Relaxed surfaces of HfC4Ta2V2As (P63/mmc)

Miller indices refer to the conventional cell with roughly a = 3.2 Å, c = 26.8 Å. A slab's termination, or an adsorbate's site, needn't be the most stable one. Unless it was free, the lattice is the bulk crystal's, which may come from another functional.

A (0001) slab with As beyond the crystal's formula (As3C8Hf2Ta4V4), relaxed in r2SCAN:
21
Lattice="3.1652 0 0 -1.5826 2.7412 0 0 0 41.8851" pbc="T T F"
As 1.583 0.914 7.37
V 0 1.827 9.279
C 0 0 10.258
Ta 1.583 0.914 11.559
C 0 1.827 12.86
Hf 0 0 14.217
C 1.583 0.914 15.588
Ta 0 1.827 16.895
C 0 0 18.178
V 1.583 0.914 19.159
As 0 1.827 20.943
V 1.583 0.914 22.726
C 0 0 23.707
Ta 0 1.827 24.99
C 1.583 0.914 26.297
Hf 0 0 27.668
C 0 1.827 29.025
Ta 1.583 0.914 30.326
C 0 0 31.627
V 0 1.827 32.606
As 1.583 0.914 34.515
